Relaxed structures from a DFT study of the etch step (*O)SiF3 + HBr(g) → *OH + SiBrF3(g) (HBr breaking the last Si-O back bond; once the site has reacted with 2 HF) on α-cristobalite SiO2(101) with 4.9 single silanols per nm²

They can include metastable forms, forms that only their symmetry keeps from distorting, and reference structures, such as a clean host or a free molecule. Many lattices were held, and may come from another functional. Learned potentials proposed many of the starting structures, and made any amorphous part.

A slab (1 Br, 3 F, 18 H, 63 O and 32 Si atoms), relaxed in r2SCAN+rVV10 with the first 40 atoms held:
117
Lattice="12.8567 0 0 -2.0524 12.6918 0 0 0 25" pbc="T T F"
H 7.08 2.814 6
H 3.353 5.987 6
H -0.375 9.16 6
H 8.755 12.333 6
H 1.73 0.184 6.474
H 10.859 3.357 6.474
H 7.132 6.53 6.474
H 3.405 9.703 6.474
O 5.86 1.102 7.332
O 2.133 4.275 7.332
O 11.262 7.448 7.332
O 7.535 10.621 7.332
Si 6.589 2.542 7.355
Si 2.862 5.715 7.355
Si -0.866 8.888 7.355
Si 8.264 12.061 7.355
Si 2.254 0.295 7.843
O 9.267 0.518 7.774
Si 11.383 3.467 7.843
O 5.539 3.691 7.774
Si 7.656 6.64 7.843
O 1.812 6.864 7.774
Si 3.929 9.813 7.843
O 10.941 10.037 7.774
O 0 2.816 7.898
O 9.129 5.989 7.898
O 5.402 9.162 7.898
O 1.675 12.335 7.898
Si 5.232 0.017 8.345
O 2.383 1.84 8.29
Si 1.505 3.19 8.345
O 11.512 5.013 8.29
Si 10.634 6.363 8.345
O 7.785 8.186 8.29
Si 6.907 9.536 8.345
O 4.058 11.358 8.29
O 7.806 2.577 8.414
O 4.078 5.75 8.414
O 0.351 8.923 8.414
O 9.481 12.096 8.414
Si 9.105 1.718 8.853
O 10.41 2.668 8.874
Si 5.377 4.893 8.857
O 6.679 5.85 8.861
Si 1.649 8.062 8.858
O 2.951 9.026 8.862
Si 10.775 11.235 8.852
O -0.772 12.187 8.865
O 1.554 3.918 9.777
O 10.666 7.056 9.801
O 6.981 10.146 9.828
O 5.217 0.606 9.866
O 10.516 10.672 10.338
O 8.905 1.114 10.366
O 5.217 4.301 10.353
O 1.472 7.482 10.352
H 5.728 12.068 10.805
O 0.338 2.167 11.208
Si 0.951 3.662 11.244
O 9.154 5.471 11.196
Si 9.99 6.853 11.247
Si 4.535 0.419 11.319
Si 6.289 10.009 11.277
O 5.39 8.686 11.392
O 5.358 11.365 11.368
O 1.683 11.724 11.386
O -0.157 4.781 11.602
O 9.002 8.079 11.598
Si 9.583 1.47 11.817
O 3.68 1.692 11.771
Si 11.079 10.849 11.848
O 11.06 0.859 11.913
Si 5.732 4.595 11.869
Si 1.95 7.698 11.89
O -0.349 10.117 11.947
O 9.641 3.054 12.052
O 7.198 3.965 12.119
O 5.849 6.185 12.124
O 3.42 7.077 12.125
H 4.436 12.298 12.198
O -1.544 12.409 12.203
Si 12.602 1.132 12.308
O 2.143 3.792 12.316
Si 8.742 4.375 12.318
O 2.061 9.267 12.253
O 5.816 0.335 12.405
O 11.158 6.807 12.363
Si 4.947 7.497 12.427
O 7.443 10.062 12.396
Si 1.126 10.578 12.421
Si -0.39 5.931 12.731
Si 3.398 2.915 12.829
O 0.895 6.904 12.828
Si 8.751 9.176 12.77
O 4.708 3.859 12.88
O 10.032 10.154 12.863
O 8.697 0.742 12.965
H 5.626 0.413 13.535
O -0.118 1.795 13.783
O 9.016 4.969 13.802
O 5.107 7.996 13.95
O 1.026 11.113 13.925
H 9.934 4.949 14.117
O -0.787 5.235 14.15
H 0.769 1.785 14.177
O 8.364 8.455 14.17
O 2.908 2.349 14.258
H 5.99 8.202 14.28
H -0.299 4.452 14.427
H 8.814 7.639 14.412
F 5.868 11.454 14.427
H 1.736 11.578 14.405
Si 6.875 12.653 14.351
F 8.333 12.081 14.454
H 3.545 1.789 14.755
Br 5.261 0.462 15.259
F 8.713 0.921 15.564

A slab (1 Br, 3 F, 18 H, 63 O and 32 Si atoms), relaxed in r2SCAN+rVV10 with the first 40 atoms held:
117
Lattice="12.8567 0 0 -2.0524 12.6918 0 0 0 25" pbc="T T F"
H 7.08 2.814 6
H 3.353 5.987 6
H -0.375 9.16 6
H 8.755 12.333 6
H 1.73 0.184 6.474
H 10.859 3.357 6.474
H 7.132 6.53 6.474
H 3.405 9.703 6.474
O 5.86 1.102 7.332
O 2.133 4.275 7.332
O 11.262 7.448 7.332
O 7.535 10.621 7.332
Si 6.589 2.542 7.355
Si 2.862 5.715 7.355
Si -0.866 8.888 7.355
Si 8.264 12.061 7.355
Si 2.254 0.295 7.843
O 9.267 0.518 7.774
Si 11.383 3.467 7.843
O 5.539 3.691 7.774
Si 7.656 6.64 7.843
O 1.812 6.864 7.774
Si 3.929 9.813 7.843
O 10.941 10.037 7.774
O 0 2.816 7.898
O 9.129 5.989 7.898
O 5.402 9.162 7.898
O 1.675 12.335 7.898
Si 5.232 0.017 8.345
O 2.383 1.84 8.29
Si 1.505 3.19 8.345
O 11.512 5.013 8.29
Si 10.634 6.363 8.345
O 7.785 8.186 8.29
Si 6.907 9.536 8.345
O 4.058 11.358 8.29
O 7.806 2.577 8.414
O 4.078 5.75 8.414
O 0.351 8.923 8.414
O 9.481 12.096 8.414
Si 9.102 1.723 8.842
Si 5.373 4.894 8.845
O 10.41 2.666 8.875
O 6.681 5.842 8.863
Si 1.651 8.064 8.854
O 2.951 9.029 8.862
Si 10.778 11.235 8.856
O -0.772 12.189 8.864
O 5.293 0.613 9.849
O 1.529 3.834 9.824
O 10.685 7.016 9.818
O 6.981 10.175 9.819
O 5.141 4.299 10.321
O 1.482 7.48 10.345
O 10.555 10.671 10.349
O 8.869 1.145 10.358
H 5.302 11.778 10.725
Si 4.658 0.436 11.331
O 0.116 2.184 11.264
Si 0.902 3.601 11.294
O 9.159 5.495 11.284
Si 10.047 6.845 11.288
O 5.541 8.52 11.29
Si 6.323 9.924 11.272
O 1.784 11.739 11.355
O 5.262 11.157 11.465
O -0.112 4.805 11.649
O 9.083 8.095 11.605
O 3.724 1.692 11.67
Si 9.501 1.507 11.8
Si 5.714 4.526 11.817
O 7.178 3.835 11.905
Si 2.001 7.693 11.869
Si 11.093 10.881 11.866
O -0.298 10.22 12.002
O 10.892 0.784 12.059
O 9.641 3.073 12.081
O 3.474 7.066 12.067
O 5.899 6.088 12.159
O 2.102 9.265 12.232
O -1.622 12.45 12.219
Si 8.659 4.356 12.301
O 5.89 0.392 12.424
Si 12.452 1.126 12.381
O 2.08 3.589 12.398
O 11.211 6.782 12.403
Si 5.017 7.428 12.378
O 7.458 10.003 12.404
Si 1.226 10.612 12.38
H 4.234 12.184 12.431
H 7.378 0.995 12.701
Si 3.436 2.819 12.81
O 4.686 3.841 12.847
Si -0.309 5.943 12.799
O 0.956 6.946 12.84
Si 8.791 9.17 12.786
O 8.369 0.924 12.935
O 10.063 10.165 12.883
O 8.777 4.931 13.81
O 12.56 1.759 13.861
O 5.158 8.001 13.879
O 1.375 11.265 13.855
H 6.045 8.157 14.231
O 8.432 8.425 14.181
H 0.568 1.821 14.283
O 3.149 2.167 14.26
O -0.433 5.316 14.278
H 11.785 4.615 14.439
H 8.921 7.631 14.423
F 7.745 12.307 14.365
H 8.354 4.368 14.484
H 1.324 10.7 14.629
Si 8.655 0.701 14.703
H 3.901 1.806 14.744
Br 6.922 2.386 15.071
F 9.67 1.754 15.329
F 5.63 12.354 15.405

A slab (1 Br, 3 F, 18 H, 63 O and 32 Si atoms), relaxed in r2SCAN+rVV10 with the first 40 atoms held:
117
Lattice="12.8567 0 0 -2.0524 12.6918 0 0 0 25" pbc="T T F"
H 7.08 2.814 6
H 3.353 5.987 6
H -0.375 9.16 6
H 8.755 12.333 6
H 1.73 0.184 6.474
H 10.859 3.357 6.474
H 7.132 6.53 6.474
H 3.405 9.703 6.474
O 5.86 1.102 7.332
O 2.133 4.275 7.332
O 11.262 7.448 7.332
O 7.535 10.621 7.332
Si 6.589 2.542 7.355
Si 2.862 5.715 7.355
Si -0.866 8.888 7.355
Si 8.264 12.061 7.355
Si 2.254 0.295 7.843
O 9.267 0.518 7.774
Si 11.383 3.467 7.843
O 5.539 3.691 7.774
Si 7.656 6.64 7.843
O 1.812 6.864 7.774
Si 3.929 9.813 7.843
O 10.941 10.037 7.774
O 0 2.816 7.898
O 9.129 5.989 7.898
O 5.402 9.162 7.898
O 1.675 12.335 7.898
Si 5.232 0.017 8.345
O 2.383 1.84 8.29
Si 1.505 3.19 8.345
O 11.512 5.013 8.29
Si 10.634 6.363 8.345
O 7.785 8.186 8.29
Si 6.907 9.536 8.345
O 4.058 11.358 8.29
O 7.806 2.577 8.414
O 4.078 5.75 8.414
O 0.351 8.923 8.414
O 9.481 12.096 8.414
Si 9.107 1.719 8.85
O 10.408 2.673 8.864
Si 5.379 4.892 8.852
O 6.678 5.85 8.862
Si 1.65 8.065 8.855
O 2.952 9.022 8.864
Si 10.778 11.239 8.852
O -0.772 12.19 8.864
O 1.536 3.861 9.809
O 10.652 7.045 9.808
O 6.946 10.146 9.832
O 5.265 0.611 9.851
O 5.2 4.298 10.343
O 8.917 1.121 10.351
O 1.454 7.502 10.357
O 10.552 10.687 10.352
H 5.462 12.045 10.934
O 0.054 2.242 11.226
Si 0.845 3.653 11.246
O 9.002 5.585 11.218
Si 9.928 6.909 11.238
Si 4.546 0.458 11.292
O 5.373 8.616 11.348
Si 6.196 10.001 11.257
O 1.649 11.765 11.311
O 5.154 11.245 11.385
O 3.576 1.729 11.528
O -0.174 4.869 11.546
O 9.001 8.188 11.547
Si 9.422 1.553 11.85
O 9.612 3.158 11.921
Si 5.662 4.565 11.875
Si 1.893 7.727 11.902
Si 11.014 10.943 11.883
O -0.396 10.267 12.117
O 10.847 0.887 12.194
O 7.134 3.952 12.158
O 5.758 6.143 12.178
O 3.353 7.108 12.18
O -1.684 12.515 12.213
Si 8.676 4.421 12.298
O 1.983 9.298 12.276
Si 12.414 1.209 12.381
O 2 3.68 12.382
O 11.077 6.823 12.378
Si 4.902 7.493 12.428
O 7.335 10.067 12.402
Si 1.143 10.67 12.391
O 5.639 0.505 12.504
H 4.075 12.361 12.621
Si 3.328 2.813 12.712
Si -0.451 5.961 12.712
Si 8.681 9.242 12.741
H 7.41 1.209 12.787
O 4.601 3.804 12.833
O 0.811 6.965 12.839
O 8.351 1.007 12.926
O 9.935 10.256 12.87
O -0.152 1.886 13.835
O 8.974 4.955 13.804
O 1.368 11.365 13.849
O 5.098 8.032 13.939
H 0.769 1.838 14.136
O 2.969 2.051 14.107
H 9.902 4.945 14.084
O -0.816 5.2 14.107
O 8.333 8.469 14.13
H 6.003 8.183 14.243
H 3.456 1.24 14.301
H -0.411 4.338 14.268
F 5.211 11.451 14.346
H 8.824 7.674 14.36
H 1.485 10.788 14.607
F 7.727 11.917 14.735
Si 6.304 11.902 15.383
Br 7.843 1.114 16.27
F 6.317 10.8 16.504

A slab (1 Br, 3 F, 18 H, 63 O and 32 Si atoms), relaxed in r2SCAN+rVV10 with the first 40 atoms held:
117
Lattice="12.8567 0 0 -2.0524 12.6918 0 0 0 25" pbc="T T F"
H 7.08 2.814 6
H 3.353 5.987 6
H -0.375 9.16 6
H 8.755 12.333 6
H 1.73 0.184 6.474
H 10.859 3.357 6.474
H 7.132 6.53 6.474
H 3.405 9.703 6.474
O 5.86 1.102 7.332
O 2.133 4.275 7.332
O 11.262 7.448 7.332
O 7.535 10.621 7.332
Si 6.589 2.542 7.355
Si 2.862 5.715 7.355
Si -0.866 8.888 7.355
Si 8.264 12.061 7.355
Si 2.254 0.295 7.843
O 9.267 0.518 7.774
Si 11.383 3.467 7.843
O 5.539 3.691 7.774
Si 7.656 6.64 7.843
O 1.812 6.864 7.774
Si 3.929 9.813 7.843
O 10.941 10.037 7.774
O 0 2.816 7.898
O 9.129 5.989 7.898
O 5.402 9.162 7.898
O 1.675 12.335 7.898
Si 5.232 0.017 8.345
O 2.383 1.84 8.29
Si 1.505 3.19 8.345
O 11.512 5.013 8.29
Si 10.634 6.363 8.345
O 7.785 8.186 8.29
Si 6.907 9.536 8.345
O 4.058 11.358 8.29
O 7.806 2.577 8.414
O 4.078 5.75 8.414
O 0.351 8.923 8.414
O 9.481 12.096 8.414
Si 9.099 1.718 8.845
Si 5.382 4.896 8.841
O 10.408 2.663 8.869
O 6.679 5.854 8.86
Si 1.65 8.063 8.856
O 2.953 9.02 8.863
Si 10.778 11.239 8.855
O -0.774 12.192 8.864
O 1.564 3.828 9.831
O 10.681 7.059 9.799
O 6.967 10.156 9.828
O 5.246 0.605 9.853
O 8.844 1.122 10.343
O 5.232 4.288 10.324
O 1.462 7.467 10.345
O 10.544 10.712 10.364
H 5.531 12.068 10.885
O 0.076 2.217 11.237
O 9.115 5.541 11.207
Si 9.994 6.895 11.242
Si 4.546 0.414 11.308
Si 0.894 3.612 11.28
O 5.376 8.66 11.339
Si 6.241 10.015 11.264
O 1.615 11.743 11.283
O 5.259 11.306 11.418
O 3.608 1.708 11.597
O -0.104 4.841 11.591
O 9.034 8.146 11.567
Si 9.449 1.514 11.802
Si 5.739 4.603 11.829
O 9.664 3.103 11.947
Si 1.937 7.721 11.878
Si 11.029 10.923 11.896
O 10.858 0.763 11.981
O 7.199 3.974 12.119
O 5.84 6.187 12.094
O 3.401 7.092 12.132
O -0.393 10.229 12.1
O 2.031 9.298 12.183
Si 12.384 1.167 12.339
Si 8.746 4.398 12.289
O -1.668 12.491 12.288
O 2.028 3.586 12.447
O 11.152 6.826 12.368
Si 4.939 7.501 12.395
O 7.376 10.037 12.412
Si 1.15 10.636 12.385
H 4.183 12.316 12.445
O 5.64 0.395 12.499
Si 3.435 2.846 12.728
Si -0.384 5.961 12.732
O 4.662 3.885 12.797
O 0.879 6.96 12.845
Si 8.714 9.201 12.757
O 8.404 1 12.919
O 9.957 10.228 12.887
O 12.489 1.928 13.771
O 9.035 4.911 13.801
O 5.131 7.996 13.918
O 1.398 11.171 13.884
H 9.963 4.926 14.084
O -0.775 5.217 14.13
O 8.366 8.432 14.146
O 3.375 2.175 14.238
H 6.028 8.17 14.232
H -0.377 4.353 14.297
Si 7.809 1.001 14.396
H 8.872 7.651 14.389
H 0.687 11.564 14.407
H -0.081 1.414 14.543
H 4.256 2.011 14.606
F 6.658 2.053 14.61
F 5.209 12.272 14.754
H 2.383 1.282 15.073
F 8.94 1.364 15.425
Br 1.539 0.38 15.919

A slab (1 Br, 3 F, 18 H, 63 O and 32 Si atoms), relaxed in r2SCAN+rVV10 with the first 40 atoms held:
117
Lattice="12.8567 0 0 -2.0524 12.6918 0 0 0 25" pbc="T T F"
H 7.08 2.814 6
H 3.353 5.987 6
H -0.375 9.16 6
H 8.755 12.333 6
H 1.73 0.184 6.474
H 10.859 3.357 6.474
H 7.132 6.53 6.474
H 3.405 9.703 6.474
O 5.86 1.102 7.332
O 2.133 4.275 7.332
O 11.262 7.448 7.332
O 7.535 10.621 7.332
Si 6.589 2.542 7.355
Si 2.862 5.715 7.355
Si -0.866 8.888 7.355
Si 8.264 12.061 7.355
Si 2.254 0.295 7.843
O 9.267 0.518 7.774
Si 11.383 3.467 7.843
O 5.539 3.691 7.774
Si 7.656 6.64 7.843
O 1.812 6.864 7.774
Si 3.929 9.813 7.843
O 10.941 10.037 7.774
O 0 2.816 7.898
O 9.129 5.989 7.898
O 5.402 9.162 7.898
O 1.675 12.335 7.898
Si 5.232 0.017 8.345
O 2.383 1.84 8.29
Si 1.505 3.19 8.345
O 11.512 5.013 8.29
Si 10.634 6.363 8.345
O 7.785 8.186 8.29
Si 6.907 9.536 8.345
O 4.058 11.358 8.29
O 7.806 2.577 8.414
O 4.078 5.75 8.414
O 0.351 8.923 8.414
O 9.481 12.096 8.414
Si 9.107 1.719 8.849
Si 10.778 11.236 8.85
O 10.408 2.672 8.868
Si 5.379 4.893 8.852
O 6.679 5.85 8.861
Si 1.651 8.065 8.852
O 2.953 9.022 8.863
O -0.778 12.193 8.862
O 1.519 3.872 9.807
O 10.663 7.058 9.8
O 6.956 10.154 9.83
O 5.25 0.616 9.851
O 5.206 4.298 10.342
O 1.462 7.482 10.346
O 10.547 10.654 10.336
O 8.935 1.119 10.359
H 5.53 12.06 10.882
O 9.052 5.58 11.214
Si 9.947 6.924 11.233
O 1.551 11.759 11.198
Si 4.491 0.427 11.275
O 0.072 2.279 11.274
Si 0.86 3.694 11.263
O 5.381 8.641 11.346
Si 6.224 10.011 11.263
O 5.227 11.298 11.398
O 9 8.19 11.539
O 3.563 1.721 11.563
O -0.15 4.913 11.584
Si 9.468 1.556 11.839
Si 5.684 4.574 11.869
Si 1.923 7.757 11.877
Si 11.023 10.916 11.861
O 9.631 3.151 11.956
O 7.162 3.976 12.137
O -0.404 10.222 12.111
O -1.652 12.498 12.132
O 10.886 0.879 12.189
O 5.776 6.157 12.158
O 3.374 7.124 12.165
O 2.035 9.341 12.169
Si 8.699 4.434 12.3
Si 1.129 10.669 12.332
Si 12.462 1.184 12.372
O 2.034 3.723 12.374
O 11.094 6.866 12.372
Si 4.921 7.505 12.422
O 7.353 10.07 12.415
H 4.154 12.319 12.379
O 5.544 0.335 12.507
Si 3.347 2.839 12.721
Si -0.424 6.032 12.729
Si 8.696 9.234 12.746
O 4.634 3.809 12.832
O 0.84 7.03 12.839
O 8.364 1.007 12.882
O 9.937 10.264 12.865
O 8.99 4.957 13.808
O 1.281 11.302 13.82
O -0.091 1.756 13.869
O 5.115 8.044 13.93
H 0.848 1.791 14.123
O 2.944 2.137 14.135
H 9.913 4.952 14.105
O -0.812 5.33 14.147
O 8.357 8.453 14.129
H 6.015 8.197 14.247
H 2.171 11.339 14.185
Si 7.817 0.973 14.38
H 8.868 7.674 14.371
H 3.511 1.438 14.476
H -0.21 4.695 14.545
F 6.718 2.057 14.642
F 5.158 12.25 14.688
F 8.993 1.236 15.384
H 12.095 1.182 15.671
Br 12.088 0.895 17.074

A slab (1 Br, 3 F, 18 H, 63 O and 32 Si atoms), relaxed in r2SCAN+rVV10 with the first 40 atoms held:
117
Lattice="12.8567 0 0 -2.0524 12.6918 0 0 0 25" pbc="T T F"
H 7.08 2.814 6
H 3.353 5.987 6
H -0.375 9.16 6
H 8.755 12.333 6
H 1.73 0.184 6.474
H 10.859 3.357 6.474
H 7.132 6.53 6.474
H 3.405 9.703 6.474
O 5.86 1.102 7.332
O 2.133 4.275 7.332
O 11.262 7.448 7.332
O 7.535 10.621 7.332
Si 6.589 2.542 7.355
Si 2.862 5.715 7.355
Si -0.866 8.888 7.355
Si 8.264 12.061 7.355
Si 2.254 0.295 7.843
O 9.267 0.518 7.774
Si 11.383 3.467 7.843
O 5.539 3.691 7.774
Si 7.656 6.64 7.843
O 1.812 6.864 7.774
Si 3.929 9.813 7.843
O 10.941 10.037 7.774
O 0 2.816 7.898
O 9.129 5.989 7.898
O 5.402 9.162 7.898
O 1.675 12.335 7.898
Si 5.232 0.017 8.345
O 2.383 1.84 8.29
Si 1.505 3.19 8.345
O 11.512 5.013 8.29
Si 10.634 6.363 8.345
O 7.785 8.186 8.29
Si 6.907 9.536 8.345
O 4.058 11.358 8.29
O 7.806 2.577 8.414
O 4.078 5.75 8.414
O 0.351 8.923 8.414
O 9.481 12.096 8.414
Si 1.651 8.064 8.85
Si 10.78 11.241 8.843
Si 9.106 1.717 8.854
O 10.407 2.675 8.863
Si 5.377 4.889 8.855
O 6.68 5.845 8.864
O 2.956 9.023 8.875
O -0.773 12.193 8.866
O 5.243 0.637 9.835
O 1.56 3.873 9.804
O 10.642 7.029 9.818
O 6.903 10.163 9.832
O 5.181 4.289 10.343
O 1.454 7.479 10.343
O 10.576 10.663 10.339
O 8.951 1.123 10.354
O 0.161 2.205 11.218
O 5.669 8.304 11.248
O 1.74 11.629 11.206
Si 4.567 0.37 11.277
Si 0.923 3.632 11.259
O 9.165 5.476 11.31
Si 10.013 6.85 11.293
Si 6.252 9.818 11.268
O 3.512 1.544 11.617
O -0.101 4.825 11.61
O 9.044 8.096 11.643
H 4.147 10.367 11.575
O 5.002 10.819 11.605
Si 9.53 1.445 11.829
Si -1.748 10.906 11.842
Si 5.726 4.4 11.868
Si 1.992 7.67 11.859
O 7.218 3.802 11.996
O 3.464 7.04 12.024
O 10.975 0.769 12.073
O 9.694 3.03 12.07
O -0.322 10.181 12.063
O 2.131 9.252 12.212
O -1.539 12.467 12.19
Si 12.521 1.146 12.34
Si 8.719 4.301 12.333
O 5.815 5.937 12.339
Si 1.215 10.586 12.335
H 4.378 12.459 12.257
O 2.102 3.648 12.368
O 11.216 6.836 12.372
Si 5.013 7.33 12.379
O 7.414 10.027 12.369
O 5.682 0.362 12.451
Si 3.36 2.701 12.744
O 4.711 3.577 12.819
Si -0.343 5.951 12.753
O 0.95 6.928 12.846
Si 8.762 9.218 12.771
O 8.495 0.792 12.894
O 10.011 10.265 12.856
O -0.123 1.787 13.819
O 5.094 8.031 13.835
O 1.343 11.234 13.822
O 8.802 4.78 13.873
H 0.783 1.761 14.165
O 2.938 2.041 14.174
H 9.662 5.038 14.226
O -0.703 5.249 14.172
H 5.962 8.117 14.245
O 8.534 8.492 14.2
H 2.209 11.177 14.239
Si 7.982 0.834 14.403
H -0.337 4.377 14.355
H 3.436 1.27 14.464
F 6.968 1.999 14.662
H 10.029 11.09 14.704
F 5.224 12.166 14.752
H 8.769 8.98 15
F 9.184 1.021 15.393
Br 9.677 11.164 16.091

A slab (1 Br, 3 F, 18 H, 63 O and 32 Si atoms), relaxed in r2SCAN+rVV10 with the first 40 atoms held:
117
Lattice="12.8567 0 0 -2.0524 12.6918 0 0 0 25" pbc="T T F"
H 7.08 2.814 6
H 3.353 5.987 6
H -0.375 9.16 6
H 8.755 12.333 6
H 1.73 0.184 6.474
H 10.859 3.357 6.474
H 7.132 6.53 6.474
H 3.405 9.703 6.474
O 5.86 1.102 7.332
O 2.133 4.275 7.332
O 11.262 7.448 7.332
O 7.535 10.621 7.332
Si 6.589 2.542 7.355
Si 2.862 5.715 7.355
Si -0.866 8.888 7.355
Si 8.264 12.061 7.355
Si 2.254 0.295 7.843
O 9.267 0.518 7.774
Si 11.383 3.467 7.843
O 5.539 3.691 7.774
Si 7.656 6.64 7.843
O 1.812 6.864 7.774
Si 3.929 9.813 7.843
O 10.941 10.037 7.774
O 0 2.816 7.898
O 9.129 5.989 7.898
O 5.402 9.162 7.898
O 1.675 12.335 7.898
Si 5.232 0.017 8.345
O 2.383 1.84 8.29
Si 1.505 3.19 8.345
O 11.512 5.013 8.29
Si 10.634 6.363 8.345
O 7.785 8.186 8.29
Si 6.907 9.536 8.345
O 4.058 11.358 8.29
O 7.806 2.577 8.414
O 4.078 5.75 8.414
O 0.351 8.923 8.414
O 9.481 12.096 8.414
Si 9.104 1.719 8.848
Si 10.779 11.237 8.848
O 10.409 2.672 8.867
Si 5.38 4.89 8.855
O 6.681 5.847 8.864
Si 1.651 8.065 8.85
O 2.956 9.023 8.873
O -0.776 12.194 8.867
O 5.237 0.647 9.833
O 1.54 3.834 9.825
O 10.671 7.042 9.809
O 6.897 10.171 9.83
O 8.914 1.133 10.346
O 5.211 4.294 10.348
O 1.466 7.478 10.344
O 10.561 10.644 10.333
O 9.231 5.395 11.213
O 5.655 8.3 11.224
O 1.7 11.646 11.173
Si 4.545 0.375 11.268
O 0.169 2.192 11.328
Si 0.945 3.613 11.304
Si 10.016 6.808 11.259
Si 6.241 9.811 11.26
O 3.515 1.563 11.634
O -0.074 4.819 11.648
O 8.994 8.005 11.615
O 4.988 10.806 11.603
H 4.146 10.33 11.667
Si 9.516 1.398 11.817
Si 5.751 4.417 11.874
Si 1.996 7.698 11.86
Si 11.082 10.825 11.854
O 10.953 0.694 11.999
O 7.251 3.836 12.03
O -0.329 10.125 12.035
O 9.696 2.971 12.134
O 3.46 7.055 12.056
O 2.136 9.283 12.189
O -1.587 12.389 12.222
H 4.338 12.387 12.225
Si 8.771 4.292 12.308
O 5.823 5.955 12.343
Si 1.188 10.604 12.311
O 5.662 0.31 12.445
Si 12.487 1.071 12.355
O 2.135 3.644 12.396
O 11.191 6.808 12.372
Si 5.016 7.345 12.383
O 7.407 9.999 12.364
Si 8.725 9.138 12.746
Si 3.407 2.707 12.786
O 4.756 3.584 12.825
Si -0.336 5.973 12.756
O 0.939 6.966 12.843
O 10.01 10.118 12.837
O 8.49 0.722 12.88
O -0.166 1.704 13.845
O 8.963 4.9 13.805
O 5.128 8.065 13.825
O 1.264 11.266 13.786
H 2.046 11.784 14.011
H 9.87 4.9 14.144
O -0.709 5.306 14.195
H 6.012 8.207 14.191
O 8.353 8.447 14.171
O 3.199 2.069 14.257
Si 7.921 0.792 14.363
H 2.333 1.679 14.422
H 8.801 7.63 14.413
H -0.15 4.59 14.514
H 12.479 1.109 14.583
F 7.015 2.036 14.626
F 5.108 12.166 14.731
F 9.131 0.899 15.383
Br 9.983 11.888 16.038
H 8.631 12.34 16.057
